Relaxed structures from a DFT study of the reaction In (adatom) + Si (top layer) → In (top layer) + Si (adatom) (incorporation of an adatom) on clean Si(001)-2×1, strained by −1.5% in its plane

They can include metastable forms and reference structures, such as a clean host or a free molecule. Learned potentials proposed many of the starting structures, and made any amorphous part.

A slab (H32InSi112, net moment 1 μB), relaxed in r2SCAN+rVV10 with the first 64 atoms held:
145
Lattice="15.1441 0 0 0 15.1441 0 0 0 25" pbc="T T F"
H 1.893 0.771 6
H 5.679 0.771 6
H 9.465 0.771 6
H 13.251 0.771 6
H 1.893 3.015 6
H 5.679 3.015 6
H 9.465 3.015 6
H 13.251 3.015 6
H 1.893 4.557 6
H 5.679 4.557 6
H 9.465 4.557 6
H 13.251 4.557 6
H 1.893 6.801 6
H 5.679 6.801 6
H 9.465 6.801 6
H 13.251 6.801 6
H 1.893 8.343 6
H 5.679 8.343 6
H 9.465 8.343 6
H 13.251 8.343 6
H 1.893 10.587 6
H 5.679 10.587 6
H 9.465 10.587 6
H 13.251 10.587 6
H 1.893 12.129 6
H 5.679 12.129 6
H 9.465 12.129 6
H 13.251 12.129 6
H 1.893 14.373 6
H 5.679 14.373 6
H 9.465 14.373 6
H 13.251 14.373 6
Si 1.893 1.893 6.98
Si 5.679 1.893 6.98
Si 9.465 1.893 6.98
Si 13.251 1.893 6.98
Si 1.893 5.679 6.98
Si 5.679 5.679 6.98
Si 9.465 5.679 6.98
Si 13.251 5.679 6.98
Si 1.893 9.465 6.98
Si 5.679 9.465 6.98
Si 9.465 9.465 6.98
Si 13.251 9.465 6.98
Si 1.893 13.251 6.98
Si 5.679 13.251 6.98
Si 9.465 13.251 6.98
Si 13.251 13.251 6.98
Si 0 1.893 8.354
Si 3.786 1.893 8.354
Si 7.572 1.893 8.354
Si 11.358 1.893 8.354
Si 0 5.679 8.354
Si 3.786 5.679 8.354
Si 7.572 5.679 8.354
Si 11.358 5.679 8.354
Si 0 9.465 8.354
Si 3.786 9.465 8.354
Si 7.572 9.465 8.354
Si 11.358 9.465 8.354
Si 0 13.251 8.354
Si 3.786 13.251 8.354
Si 7.572 13.251 8.354
Si 11.358 13.251 8.354
Si 7.504 0.001 9.723
Si 3.826 3.787 9.729
Si 7.565 3.789 9.731
Si 11.409 3.788 9.735
Si 15.129 3.788 9.724
Si 3.815 7.569 9.725
Si 7.526 7.57 9.729
Si 11.353 7.561 9.708
Si 15.097 7.572 9.715
Si -0.001 11.36 9.72
Si 3.845 11.365 9.717
Si 7.576 11.358 9.729
Si 11.396 11.367 9.714
Si 3.785 15.141 9.738
Si 11.385 15.139 9.739
Si 15.085 15.142 9.734
Si 1.903 3.805 11.036
Si 9.491 3.815 11.044
Si 1.879 7.592 11.005
Si 9.447 7.57 11.03
Si 9.499 11.328 11.046
Si 1.932 11.382 11.017
Si 1.852 15.127 11.043
Si 9.432 15.139 10.999
Si 13.211 7.536 11.127
Si 13.268 11.405 11.13
Si 5.644 0.004 11.188
Si 5.696 3.762 11.165
Si 13.287 3.761 11.181
Si 5.667 7.572 11.187
Si 5.711 11.395 11.155
Si 13.238 15.117 11.217
Si 1.878 1.901 12.365
Si 9.455 1.89 12.351
Si 1.86 5.728 12.385
Si 9.451 5.717 12.421
Si 9.484 9.423 12.419
Si 1.97 9.477 12.35
Si 13.199 9.473 12.426
Si 1.864 13.237 12.413
Si 9.465 13.249 12.364
Si 5.703 9.508 12.542
Si 5.671 1.89 12.615
Si 13.251 1.877 12.618
Si 5.669 5.644 12.565
Si 13.249 5.662 12.573
Si 5.681 13.265 12.609
Si 13.291 13.223 12.657
Si 0.025 9.458 13.636
Si 0.083 1.747 13.917
Si 7.655 1.737 13.901
Si 3.677 1.998 13.891
Si 11.258 1.986 13.886
Si 3.709 5.56 13.871
Si 11.313 5.551 13.889
Si 7.596 5.663 13.899
Si 0.041 5.776 13.926
Si 7.624 9.509 13.871
Si 11.365 9.588 13.878
Si 3.78 9.659 13.872
Si 3.703 13.139 13.895
Si 11.279 13.138 13.895
Si 7.657 13.415 13.909
Si 0.126 13.19 13.997
Si 8.57 3.715 14.589
Si 2.997 7.628 14.577
Si 8.597 11.446 14.587
Si 2.798 15.129 14.642
Si 10.365 15.13 14.641
Si 0.967 3.762 14.659
Si 10.708 7.583 14.775
Si 0.708 7.71 15.14
Si 0.912 11.209 15.096
Si 8.15 0.006 15.425
Si 3.19 3.793 15.371
Si 10.78 3.77 15.38
Si 3.291 11.368 15.419
Si 10.813 11.353 15.378
Si 0.592 15.089 15.376
In 8.202 7.597 15.554
Si 14.614 9.567 15.968

A slab (H32InSi112, net moment 1 μB), relaxed in r2SCAN+rVV10 with the first 64 atoms held:
145
Lattice="15.1441 0 0 0 15.1441 0 0 0 25" pbc="T T F"
H 1.893 0.771 6
H 5.679 0.771 6
H 9.465 0.771 6
H 13.251 0.771 6
H 1.893 3.015 6
H 5.679 3.015 6
H 9.465 3.015 6
H 13.251 3.015 6
H 1.893 4.557 6
H 5.679 4.557 6
H 9.465 4.557 6
H 13.251 4.557 6
H 1.893 6.801 6
H 5.679 6.801 6
H 9.465 6.801 6
H 13.251 6.801 6
H 1.893 8.343 6
H 5.679 8.343 6
H 9.465 8.343 6
H 13.251 8.343 6
H 1.893 10.587 6
H 5.679 10.587 6
H 9.465 10.587 6
H 13.251 10.587 6
H 1.893 12.129 6
H 5.679 12.129 6
H 9.465 12.129 6
H 13.251 12.129 6
H 1.893 14.373 6
H 5.679 14.373 6
H 9.465 14.373 6
H 13.251 14.373 6
Si 1.893 1.893 6.98
Si 5.679 1.893 6.98
Si 9.465 1.893 6.98
Si 13.251 1.893 6.98
Si 1.893 5.679 6.98
Si 5.679 5.679 6.98
Si 9.465 5.679 6.98
Si 13.251 5.679 6.98
Si 1.893 9.465 6.98
Si 5.679 9.465 6.98
Si 9.465 9.465 6.98
Si 13.251 9.465 6.98
Si 1.893 13.251 6.98
Si 5.679 13.251 6.98
Si 9.465 13.251 6.98
Si 13.251 13.251 6.98
Si 0 1.893 8.354
Si 3.786 1.893 8.354
Si 7.572 1.893 8.354
Si 11.358 1.893 8.354
Si 0 5.679 8.354
Si 3.786 5.679 8.354
Si 7.572 5.679 8.354
Si 11.358 5.679 8.354
Si 0 9.465 8.354
Si 3.786 9.465 8.354
Si 7.572 9.465 8.354
Si 11.358 9.465 8.354
Si 0 13.251 8.354
Si 3.786 13.251 8.354
Si 7.572 13.251 8.354
Si 11.358 13.251 8.354
Si 3.799 0.006 9.732
Si 7.5 0 9.726
Si 11.372 -0.001 9.722
Si 15.094 0.007 9.738
Si 3.833 3.78 9.71
Si 7.589 3.779 9.714
Si 11.408 3.785 9.725
Si 15.131 3.78 9.717
Si 3.802 7.571 9.728
Si 7.534 7.582 9.718
Si 11.366 7.576 9.722
Si 15.083 7.573 9.722
Si 7.551 11.348 9.749
Si 3.834 11.362 9.725
Si 11.403 11.357 9.732
Si 15.141 11.36 9.731
Si 1.876 0.028 11.042
Si 1.914 3.807 11.009
Si 9.501 3.815 11.044
Si 1.86 7.598 11.011
Si 9.446 7.573 11.026
Si 1.927 11.349 11.037
Si 9.489 11.319 11.049
Si 9.431 15.136 10.996
Si 5.717 3.729 11.113
Si 13.279 3.772 11.162
Si 5.676 7.601 11.158
Si 13.215 7.589 11.169
Si 5.676 11.347 11.2
Si 13.281 11.376 11.17
Si 5.641 15.131 11.2
Si 13.22 15.139 11.185
Si 9.463 1.887 12.346
Si 1.816 5.698 12.347
Si 1.923 1.949 12.399
Si 5.724 5.635 12.431
Si 9.441 5.718 12.414
Si 9.451 9.417 12.43
Si 1.915 9.456 12.402
Si 9.457 13.246 12.356
Si 1.902 13.263 12.364
Si 13.221 5.671 12.54
Si 5.702 1.889 12.607
Si 13.233 1.887 12.593
Si 5.606 9.463 12.633
Si 13.265 9.493 12.574
Si 5.674 13.241 12.623
Si 13.253 13.255 12.611
Si 3.754 5.657 13.644
Si 7.672 1.724 13.9
Si 0.066 1.782 13.887
Si 3.748 2 13.944
Si 11.258 1.998 13.891
Si 11.301 5.571 13.88
Si 7.567 5.653 13.867
Si 0.004 5.858 13.86
Si 0.078 9.356 13.878
Si 7.581 9.48 13.892
Si 11.323 9.584 13.894
Si 3.694 13.112 13.916
Si 11.264 13.149 13.89
Si 0.1 13.356 13.889
Si 7.658 13.403 13.906
Si 3.644 9.419 13.988
Si 10.36 0 14.64
Si 8.56 3.72 14.568
Si 0.801 3.841 14.59
Si 0.98 11.343 14.636
Si 8.564 11.419 14.594
Si 2.817 15.127 14.665
Si 10.649 7.578 14.788
Si 2.853 7.434 15.08
Si 3.081 3.928 15.169
Si 0.592 0.004 15.368
Si 10.767 3.79 15.369
Si 0.473 7.582 15.401
Si 3.185 11.309 15.378
Si 10.776 11.365 15.376
Si 8.147 15.138 15.43
In 8.129 7.553 15.567
Si 4.3 5.817 15.976

A slab (H32InSi112, net moment 1 μB), relaxed in r2SCAN+rVV10 with the first 64 atoms held:
145
Lattice="15.1441 0 0 0 15.1441 0 0 0 25" pbc="T T F"
H 1.893 0.771 6
H 5.679 0.771 6
H 9.465 0.771 6
H 13.251 0.771 6
H 1.893 3.015 6
H 5.679 3.015 6
H 9.465 3.015 6
H 13.251 3.015 6
H 1.893 4.557 6
H 5.679 4.557 6
H 9.465 4.557 6
H 13.251 4.557 6
H 1.893 6.801 6
H 5.679 6.801 6
H 9.465 6.801 6
H 13.251 6.801 6
H 1.893 8.343 6
H 5.679 8.343 6
H 9.465 8.343 6
H 13.251 8.343 6
H 1.893 10.587 6
H 5.679 10.587 6
H 9.465 10.587 6
H 13.251 10.587 6
H 1.893 12.129 6
H 5.679 12.129 6
H 9.465 12.129 6
H 13.251 12.129 6
H 1.893 14.373 6
H 5.679 14.373 6
H 9.465 14.373 6
H 13.251 14.373 6
Si 1.893 1.893 6.98
Si 5.679 1.893 6.98
Si 9.465 1.893 6.98
Si 13.251 1.893 6.98
Si 1.893 5.679 6.98
Si 5.679 5.679 6.98
Si 9.465 5.679 6.98
Si 13.251 5.679 6.98
Si 1.893 9.465 6.98
Si 5.679 9.465 6.98
Si 9.465 9.465 6.98
Si 13.251 9.465 6.98
Si 1.893 13.251 6.98
Si 5.679 13.251 6.98
Si 9.465 13.251 6.98
Si 13.251 13.251 6.98
Si 0 1.893 8.354
Si 3.786 1.893 8.354
Si 7.572 1.893 8.354
Si 11.358 1.893 8.354
Si 0 5.679 8.354
Si 3.786 5.679 8.354
Si 7.572 5.679 8.354
Si 11.358 5.679 8.354
Si 0 9.465 8.354
Si 3.786 9.465 8.354
Si 7.572 9.465 8.354
Si 11.358 9.465 8.354
Si 0 13.251 8.354
Si 3.786 13.251 8.354
Si 7.572 13.251 8.354
Si 11.358 13.251 8.354
Si 3.835 0.002 9.735
Si 7.532 0.005 9.737
Si 11.413 -0.001 9.724
Si 15.134 0.003 9.738
Si 3.787 3.785 9.723
Si 7.532 3.781 9.718
Si 11.365 3.782 9.719
Si 15.082 3.783 9.722
Si 3.842 7.572 9.721
Si 7.584 7.583 9.711
Si 11.418 7.574 9.723
Si 15.13 7.575 9.721
Si 3.8 11.354 9.727
Si 7.519 11.353 9.738
Si 11.376 11.36 9.722
Si 15.101 11.353 9.734
Si 1.923 0.018 11.042
Si 9.478 0.002 10.998
Si 1.853 3.764 11.02
Si 9.446 3.796 11.024
Si 1.916 7.553 11.01
Si 9.5 7.571 11.021
Si 1.882 11.335 11.039
Si 9.452 11.344 11.023
Si 5.661 3.748 11.14
Si 5.73 7.608 11.138
Si 5.681 0.027 11.22
Si 13.212 3.763 11.165
Si 13.279 7.573 11.175
Si 5.643 11.373 11.191
Si 13.228 11.372 11.174
Si 13.271 15.141 11.189
Si 9.459 13.252 12.344
Si 1.91 1.907 12.413
Si 9.447 1.892 12.354
Si 1.812 5.668 12.356
Si 9.462 5.689 12.388
Si 1.924 9.416 12.395
Si 9.492 9.452 12.39
Si 1.896 13.243 12.362
Si 5.733 5.68 12.454
Si 13.236 1.884 12.604
Si 13.202 5.659 12.552
Si 5.687 9.472 12.602
Si 13.239 9.481 12.574
Si 5.662 13.262 12.622
Si 13.248 13.25 12.612
Si 5.621 1.926 12.663
Si 3.754 5.688 13.652
Si 7.619 5.496 13.822
Si 7.665 9.666 13.836
Si 11.248 1.795 13.886
Si 0.067 2.006 13.893
Si 7.639 2.001 13.886
Si 15.136 5.494 13.867
Si 11.296 5.83 13.92
Si 11.32 9.307 13.937
Si 3.741 9.358 13.948
Si 0.065 9.576 13.872
Si 0.096 13.142 13.888
Si 7.66 13.167 13.877
Si 3.683 13.392 13.918
Si 11.253 13.353 13.885
Si 3.641 1.951 14.003
Si 0.966 0.015 14.642
Si 8.559 0.016 14.632
Si 10.364 3.821 14.603
Si 0.779 7.515 14.592
Si 10.389 11.322 14.611
Si 2.805 11.374 14.663
In 8.7 7.561 15.038
Si 2.851 3.932 15.102
Si 3.066 7.427 15.165
Si 10.772 0.002 15.383
Si 3.172 0.051 15.378
Si 0.473 3.78 15.411
Si 8.147 3.789 15.357
Si 0.579 11.348 15.369
Si 8.176 11.384 15.363
Si 11.26 7.561 15.556
Si 4.298 5.56 15.985

A slab (H32InSi112, net moment 1 μB), relaxed in r2SCAN+rVV10 with the first 64 atoms held:
145
Lattice="15.1441 0 0 0 15.1441 0 0 0 25" pbc="T T F"
H 1.893 0.771 6
H 5.679 0.771 6
H 9.465 0.771 6
H 13.251 0.771 6
H 1.893 3.015 6
H 5.679 3.015 6
H 9.465 3.015 6
H 13.251 3.015 6
H 1.893 4.557 6
H 5.679 4.557 6
H 9.465 4.557 6
H 13.251 4.557 6
H 1.893 6.801 6
H 5.679 6.801 6
H 9.465 6.801 6
H 13.251 6.801 6
H 1.893 8.343 6
H 5.679 8.343 6
H 9.465 8.343 6
H 13.251 8.343 6
H 1.893 10.587 6
H 5.679 10.587 6
H 9.465 10.587 6
H 13.251 10.587 6
H 1.893 12.129 6
H 5.679 12.129 6
H 9.465 12.129 6
H 13.251 12.129 6
H 1.893 14.373 6
H 5.679 14.373 6
H 9.465 14.373 6
H 13.251 14.373 6
Si 1.893 1.893 6.98
Si 5.679 1.893 6.98
Si 9.465 1.893 6.98
Si 13.251 1.893 6.98
Si 1.893 5.679 6.98
Si 5.679 5.679 6.98
Si 9.465 5.679 6.98
Si 13.251 5.679 6.98
Si 1.893 9.465 6.98
Si 5.679 9.465 6.98
Si 9.465 9.465 6.98
Si 13.251 9.465 6.98
Si 1.893 13.251 6.98
Si 5.679 13.251 6.98
Si 9.465 13.251 6.98
Si 13.251 13.251 6.98
Si 0 1.893 8.354
Si 3.786 1.893 8.354
Si 7.572 1.893 8.354
Si 11.358 1.893 8.354
Si 0 5.679 8.354
Si 3.786 5.679 8.354
Si 7.572 5.679 8.354
Si 11.358 5.679 8.354
Si 0 9.465 8.354
Si 3.786 9.465 8.354
Si 7.572 9.465 8.354
Si 11.358 9.465 8.354
Si 0 13.251 8.354
Si 3.786 13.251 8.354
Si 7.572 13.251 8.354
Si 11.358 13.251 8.354
Si 3.844 0.001 9.721
Si 3.805 3.782 9.719
Si 7.535 3.796 9.747
Si 11.374 3.79 9.733
Si 15.083 3.787 9.725
Si 3.849 7.567 9.726
Si 7.555 7.567 9.733
Si 11.396 7.57 9.735
Si 15.14 7.562 9.706
Si 3.785 11.366 9.71
Si 7.514 11.36 9.728
Si 11.369 11.359 9.723
Si 15.093 11.369 9.707
Si 7.566 15.139 9.734
Si 11.418 15.14 9.731
Si 15.118 15.142 9.733
Si 1.87 3.781 10.997
Si 1.918 7.571 11
Si 1.859 11.358 11.003
Si 9.44 11.363 11.022
Si 1.918 15.142 11.001
Si 9.501 15.124 11.031
Si 9.465 3.826 11.059
Si 13.292 7.538 11.142
Si 9.473 7.558 11.051
Si 13.241 11.391 11.149
Si 5.703 0.009 11.18
Si 5.648 3.778 11.183
Si 13.224 3.781 11.193
Si 5.705 7.556 11.196
Si 5.628 11.38 11.156
Si 13.27 15.134 11.21
Si 1.897 1.891 12.345
Si 9.484 1.893 12.348
Si 1.896 5.675 12.339
Si 1.851 9.463 12.346
Si 1.891 13.25 12.349
Si 9.359 9.474 12.362
Si 9.519 13.229 12.401
Si 9.466 5.705 12.476
Si 5.587 9.493 12.543
Si 13.301 9.461 12.469
Si 5.684 1.889 12.612
Si 13.254 1.893 12.616
Si 5.672 5.648 12.617
Si 13.264 5.675 12.61
Si 13.238 13.24 12.638
Si 5.653 13.263 12.591
Si 11.303 9.438 13.652
Si 7.521 9.626 13.821
Si 3.693 1.788 13.889
Si 11.267 1.809 13.895
Si 0.101 2.002 13.888
Si 7.687 1.968 13.875
Si 7.616 5.441 13.933
Si 0.105 5.558 13.88
Si 3.683 5.796 13.885
Si 3.648 9.363 13.868
Si 0.04 9.574 13.887
Si 0.094 13.133 13.891
Si 7.645 13.256 13.859
Si 3.685 13.375 13.896
Si 11.352 5.832 14.007
Si 11.271 13.274 13.972
Si 8.627 0.026 14.633
Si 2.793 3.791 14.628
Si 0.964 7.579 14.612
Si 2.773 11.371 14.613
Si 0.988 15.138 14.631
Si 10.368 3.814 14.68
In 8.351 7.579 15.023
Si 10.684 11.268 15.118
Si 8.302 11.394 15.051
Si 10.908 7.759 15.334
Si 3.204 0.01 15.39
Si 10.826 0.003 15.394
Si 8.15 3.692 15.405
Si 0.579 3.783 15.389
Si 3.183 7.585 15.375
Si 0.556 11.346 15.381
Si 12.22 9.662 15.903
